Relaxed structures from a DFT study of InMe3 adsorbed on Si0.5Ge0.5(100)-(2×1), with one H on each dimer atom

They can include metastable forms and reference structures, such as a clean host or a free molecule. Learned potentials proposed many of the starting structures, and made any amorphous part.

A slab (C3Ge28H33InSi28), relaxed in r2SCAN+rVV10 with the first 32 atoms held:
93
Lattice="11.0667 0 0 0 11.0667 0 0 0 32" pbc="T T F"
H 3.598 0.842 5.015
H 9.121 0.841 5.006
H 4.704 1.916 5.021
H 10.257 1.954 5.036
H 0.807 3.582 5.037
H 6.372 3.599 5.017
H 1.93 4.685 5.029
H 7.483 4.721 5.046
H 9.133 6.326 5.044
H 3.584 6.371 5
H 4.724 7.489 5.036
H 10.237 7.505 5.044
H 0.831 9.102 5.049
H 6.342 9.119 5.042
H 1.928 10.234 5.017
H 7.467 10.225 5.018
Ge 2.767 0 5.959
Ge 8.3 0 5.959
Si 0 2.767 5.959
Ge 5.533 2.767 5.959
Ge 2.767 5.533 5.959
Si 8.3 5.533 5.959
Si 0 8.3 5.959
Si 5.533 8.3 5.959
Si 1.383 1.383 7.343
Ge 6.917 1.383 7.343
Si 4.15 4.15 7.343
Ge 9.683 4.15 7.343
Si 1.383 6.917 7.343
Si 6.917 6.917 7.343
Ge 4.15 9.683 7.343
Ge 9.683 9.683 7.343
Si 2.723 2.808 8.675
Si 0.05 5.513 8.704
Ge 5.533 5.533 8.72
Ge 2.754 8.277 8.741
Si 8.259 8.302 8.689
Si 5.55 11.046 8.715
Ge 11.065 0.046 8.759
Ge 8.333 2.74 8.786
Ge 4.116 1.384 9.984
Ge 9.665 6.898 9.989
Si 1.366 4.128 10.138
Si 6.935 4.164 10.059
Si 1.394 9.7 10.054
Si 9.718 1.4 10.228
Ge 4.161 6.916 10.22
Ge 6.907 9.665 10.169
Ge 5.536 2.775 11.361
Si 8.281 5.54 11.36
Ge 11.055 8.323 11.364
Si 2.768 11.054 11.353
Si 0.033 2.769 11.585
Ge 2.722 5.496 11.619
Si 5.537 8.299 11.635
Ge 8.347 11.058 11.63
Si 1.446 1.279 12.82
Si 6.989 6.837 12.842
Si 4.08 9.764 12.828
Ge 6.84 1.44 12.921
Ge 4.235 4.091 12.945
Ge 9.63 4.239 12.864
Ge 1.283 6.99 12.937
Si 9.783 9.609 12.91
Si 5.021 0.432 14.091
Ge 3.291 2.151 14.088
Si 6.073 5.077 14.119
Si 10.515 6.059 14.14
Ge 8.793 7.789 14.116
Ge 2.27 8.877 14.129
Si 0.511 10.585 14.078
Ge 7.774 3.319 14.166
H 2.674 5.582 15.414
H 5.346 0.044 15.494
H 5.732 5.487 15.511
H 10.839 5.677 15.541
H 8.366 8.162 15.544
H 0.168 10.994 15.47
H 2.91 2.417 15.573
H 10.934 2.86 15.565
H 8.163 2.964 15.607
H 2.68 8.55 15.571
C 2.629 5.559 16.506
C 11.029 2.915 16.653
H 1.923 6.33 16.821
H 3.615 5.806 16.899
H 10.276 3.619 17.013
H 10.817 1.93 17.07
In 1.959 3.601 17.19
H 4.223 2.646 18.434
H 2.939 1.429 18.579
C 3.16 2.495 18.624
H 2.943 2.846 19.635

A slab (C3Ge28H33InSi28), relaxed in r2SCAN+rVV10 with the first 32 atoms held:
93
Lattice="11.0667 0 0 0 11.0667 0 0 0 32" pbc="T T F"
H 3.598 0.842 5.015
H 9.121 0.841 5.006
H 4.704 1.916 5.021
H 10.257 1.954 5.036
H 0.807 3.582 5.037
H 6.372 3.599 5.017
H 1.93 4.685 5.029
H 7.483 4.721 5.046
H 9.133 6.326 5.044
H 3.584 6.371 5
H 4.724 7.489 5.036
H 10.237 7.505 5.044
H 0.831 9.102 5.049
H 6.342 9.119 5.042
H 1.928 10.234 5.017
H 7.467 10.225 5.018
Ge 2.767 0 5.959
Ge 8.3 0 5.959
Si 0 2.767 5.959
Ge 5.533 2.767 5.959
Ge 2.767 5.533 5.959
Si 8.3 5.533 5.959
Si 0 8.3 5.959
Si 5.533 8.3 5.959
Si 1.383 1.383 7.343
Ge 6.917 1.383 7.343
Si 4.15 4.15 7.343
Ge 9.683 4.15 7.343
Si 1.383 6.917 7.343
Si 6.917 6.917 7.343
Ge 4.15 9.683 7.343
Ge 9.683 9.683 7.343
Si 2.725 2.806 8.676
Si 0.051 5.511 8.703
Ge 5.533 5.534 8.72
Ge 2.753 8.278 8.741
Si 8.258 8.303 8.689
Si 5.548 11.048 8.715
Ge 11.065 0.046 8.76
Ge 8.333 2.741 8.786
Ge 4.117 1.384 9.988
Ge 9.666 6.898 9.985
Si 1.368 4.126 10.138
Si 6.932 4.162 10.057
Si 1.397 9.703 10.055
Si 9.717 1.401 10.228
Ge 4.16 6.917 10.22
Ge 6.905 9.667 10.169
Ge 5.535 2.777 11.365
Si 8.278 5.542 11.354
Ge 11.053 8.324 11.359
Si 2.766 11.058 11.36
Si 0.041 2.761 11.585
Ge 2.733 5.485 11.619
Si 5.532 8.306 11.635
Ge 8.341 11.064 11.63
Si 1.46 1.285 12.835
Si 6.98 6.837 12.834
Si 4.08 9.773 12.836
Ge 6.831 1.44 12.929
Ge 9.624 4.226 12.851
Ge 1.299 6.993 12.926
Si 9.783 9.617 12.901
Ge 4.229 4.073 12.956
Si 5.001 0.451 14.106
Si 6.066 5.082 14.117
Si 10.496 6.08 14.079
Ge 8.776 7.806 14.102
Ge 2.265 8.882 14.13
Si 0.506 10.588 14.078
Ge 3.268 2.17 14.151
Ge 7.769 3.325 14.166
H 2.812 5.452 15.426
H 5.356 0.036 15.495
H 5.74 5.504 15.508
H 10.773 5.729 15.517
H 8.377 8.149 15.544
H 0.151 10.978 15.472
H 2.86 2.501 15.59
H 0.048 2.666 15.566
H 8.175 2.986 15.607
H 2.662 8.54 15.573
C 2.794 5.392 16.518
C 0.112 2.757 16.654
H 3.556 4.67 16.818
H 3.057 6.369 16.922
H 0.806 1.993 17.007
H 10.194 2.559 17.077
In 0.827 4.743 17.191
H 10.957 7.027 18.415
H 9.699 5.777 18.498
C 10.768 5.968 18.589
H 0.003 5.733 19.612

A slab (C3Ge28H33InSi28), relaxed in r2SCAN+rVV10 with the first 32 atoms held:
93
Lattice="11.0667 0 0 0 11.0667 0 0 0 32" pbc="T T F"
H 3.598 0.842 5.015
H 9.121 0.841 5.006
H 4.704 1.916 5.021
H 10.257 1.954 5.036
H 0.807 3.582 5.037
H 6.372 3.599 5.017
H 1.93 4.685 5.029
H 7.483 4.721 5.046
H 9.133 6.326 5.044
H 3.584 6.371 5
H 4.724 7.489 5.036
H 10.237 7.505 5.044
H 0.831 9.102 5.049
H 6.342 9.119 5.042
H 1.928 10.234 5.017
H 7.467 10.225 5.018
Ge 2.767 0 5.959
Ge 8.3 0 5.959
Si 0 2.767 5.959
Ge 5.533 2.767 5.959
Ge 2.767 5.533 5.959
Si 8.3 5.533 5.959
Si 0 8.3 5.959
Si 5.533 8.3 5.959
Si 1.383 1.383 7.343
Ge 6.917 1.383 7.343
Si 4.15 4.15 7.343
Ge 9.683 4.15 7.343
Si 1.383 6.917 7.343
Si 6.917 6.917 7.343
Ge 4.15 9.683 7.343
Ge 9.683 9.683 7.343
Si 2.721 2.811 8.689
Si 0.047 5.533 8.706
Ge 5.537 5.514 8.721
Si 8.285 8.293 8.678
Si 5.52 11.057 8.709
Ge 0.03 0.033 8.755
Ge 8.306 2.749 8.776
Ge 2.758 8.272 8.758
Ge 4.072 1.36 10.028
Ge 9.698 6.928 10.033
Si 9.72 1.405 10.147
Si 6.904 4.14 10.098
Si 1.369 4.166 10.132
Si 1.441 9.722 10.1
Ge 6.899 9.655 10.084
Ge 4.16 6.877 10.219
Ge 5.475 2.736 11.421
Si 8.28 5.542 11.353
Ge 0.045 8.374 11.434
Si 11.063 2.796 11.49
Si 5.581 8.271 11.548
Si 2.767 11.056 11.498
Ge 8.334 11.059 11.484
Ge 2.726 5.492 11.69
Si 1.315 1.349 12.804
Ge 9.663 4.269 12.831
Si 6.964 6.806 12.827
Si 4.226 9.712 12.816
Ge 6.919 1.442 12.861
Si 9.679 9.62 12.852
Ge 4.166 3.987 13.049
Ge 1.349 7.075 13.035
Si 10.69 0.263 14.072
H 9.66 1.347 14.06
Ge 7.806 3.338 14.131
Si 6.048 5.043 14.124
Si 10.543 6.079 14.145
Ge 8.775 7.764 14.097
H 6.933 9.714 14.093
Si 5.891 10.784 14.107
Ge 2.779 2.368 14.37
Ge 2.764 8.663 14.357
H 1.877 3.254 15.273
H 3.659 7.773 15.26
H 5.768 5.476 15.526
H 8.365 8.149 15.53
H 8.202 2.963 15.572
H 10.816 5.654 15.551
In 2.745 11.044 15.683
C 10.819 10.948 15.926
C 5.759 0.092 15.961
H 5.209 1 16.214
H 0.273 10.02 16.168
H 9.781 10.816 16.249
H 6.792 0.251 16.286
H 0.156 0.705 16.521
H 5.378 10.315 16.542
C 2.682 0.018 17.864
H 2.333 0.996 18.195
H 2.007 10.311 18.228
H 3.68 10.91 18.263

The free adsorbate (C3H9In), relaxed in r2SCAN+rVV10:
13
C3H9In
In -0.011 0.014 0.008
C 1.955 0.741 -0.553
H 2.722 0.051 -0.197
H 2.156 1.73 -0.142
H 2.039 0.788 -1.64
C -0.675 -1.905 -0.754
H 0.121 -2.646 -0.676
H -0.929 -1.807 -1.812
H -1.554 -2.27 -0.224
C -1.291 1.178 1.314
H -1.105 0.885 2.35
H -1.085 2.245 1.226
H -2.344 0.997 1.1
